Relaxed structures from a DFT study of Ir on Ag's site in Ag (Fm-3m)

They can include metastable forms and reference structures, such as a clean host or a free molecule. Learned potentials proposed many of the starting structures, and made any amorphous part.

A periodic cell (Ag107Ir), relaxed in PBEsol:
108
Lattice="0 -12.1608 0 -12.1608 0 0 0 0 -12.1608" pbc="T T T"
Ag -0.004 -12.139 -12.145
Ag -10.159 -10.134 -12.145
Ag -2.01 -10.134 -12.145
Ag -0.004 -8.129 -12.145
Ag -10.159 -12.14 -10.14
Ag -2.009 -12.139 -10.14
Ag -8.099 -10.134 -10.14
Ag -4.07 -10.134 -10.14
Ir -0.003 -10.135 -10.139
Ag -10.159 -8.128 -10.14
Ag -6.084 -8.102 -10.14
Ag -2.009 -8.129 -10.14
Ag -8.118 -6.088 -10.14
Ag -4.05 -6.088 -10.14
Ag -0.004 -6.068 -10.14
Ag -10.132 -4.054 -10.14
Ag -6.084 -4.054 -10.139
Ag -2.036 -4.054 -10.14
Ag -8.118 -2.02 -10.139
Ag -4.05 -2.02 -10.139
Ag -0.004 -2.039 -10.139
Ag -6.085 -0.006 -10.14
Ag -0.004 -12.14 -8.134
Ag -10.159 -10.134 -8.134
Ag -6.085 -10.134 -8.107
Ag -2.01 -10.134 -8.134
Ag -8.114 -8.108 -8.113
Ag -4.054 -8.108 -8.113
Ag -0.004 -8.129 -8.134
Ag -10.138 -6.084 -8.113
Ag -6.084 -6.079 -8.111
Ag -2.03 -6.084 -8.113
Ag -8.11 -4.054 -8.111
Ag -4.058 -4.054 -8.111
Ag -0.004 -4.054 -8.107
Ag -10.138 -2.024 -8.113
Ag -6.084 -2.028 -8.111
Ag -2.03 -2.023 -8.114
Ag -8.115 0 -8.113
Ag -4.054 0.001 -8.113
Ag -8.118 -10.134 -6.093
Ag -4.05 -10.134 -6.093
Ag -0.004 -10.134 -6.074
Ag -10.138 -8.108 -6.089
Ag -6.084 -8.106 -6.085
Ag -2.03 -8.108 -6.089
Ag -8.111 -6.081 -6.086
Ag -4.057 -6.081 -6.086
Ag -0.004 -6.088 -6.093
Ag -10.136 -4.054 -6.085
Ag -6.084 -4.054 -6.084
Ag -2.032 -4.054 -6.085
Ag -8.111 -2.027 -6.086
Ag -4.057 -2.027 -6.086
Ag -0.004 -2.02 -6.093
Ag -10.138 0 -6.089
Ag -6.084 -0.002 -6.085
Ag -2.03 0 -6.09
Ag -10.133 -10.134 -4.059
Ag -6.084 -10.134 -4.059
Ag -2.036 -10.134 -4.059
Ag -8.11 -8.106 -4.059
Ag -4.059 -8.106 -4.059
Ag -0.004 -8.102 -4.059
Ag -10.136 -6.08 -4.059
Ag -6.084 -6.079 -4.059
Ag -2.032 -6.079 -4.059
Ag -8.109 -4.054 -4.059
Ag -4.059 -4.054 -4.059
Ag -0.004 -4.054 -4.059
Ag -10.137 -2.028 -4.059
Ag -6.084 -2.029 -4.059
Ag -2.032 -2.028 -4.059
Ag -8.11 -0.002 -4.059
Ag -4.059 -0.002 -4.059
Ag -0.004 -0.006 -4.059
Ag -8.118 -10.134 -2.025
Ag -4.05 -10.134 -2.025
Ag -0.004 -10.134 -2.045
Ag -10.138 -8.108 -2.029
Ag -6.084 -8.106 -2.034
Ag -2.03 -8.108 -2.029
Ag -8.111 -6.081 -2.032
Ag -4.057 -6.081 -2.032
Ag -0.004 -6.088 -2.025
Ag -10.136 -4.054 -2.033
Ag -6.084 -4.054 -2.034
Ag -2.032 -4.054 -2.033
Ag -8.111 -2.027 -2.032
Ag -4.057 -2.027 -2.032
Ag -0.004 -2.02 -2.025
Ag -10.139 0 -2.029
Ag -6.084 -0.002 -2.033
Ag -2.03 0 -2.029
Ag -6.085 -10.134 -0.011
Ag -8.114 -8.108 -0.006
Ag -4.054 -8.108 -0.005
Ag -10.139 -6.084 -0.005
Ag -6.084 -6.079 -0.007
Ag -2.03 -6.084 -0.005
Ag -8.11 -4.054 -0.007
Ag -4.058 -4.054 -0.007
Ag -0.004 -4.054 -0.011
Ag -10.139 -2.024 -0.005
Ag -6.084 -2.028 -0.007
Ag -2.03 -2.023 -0.005
Ag -8.115 0 -0.005
Ag -4.054 0 -0.005
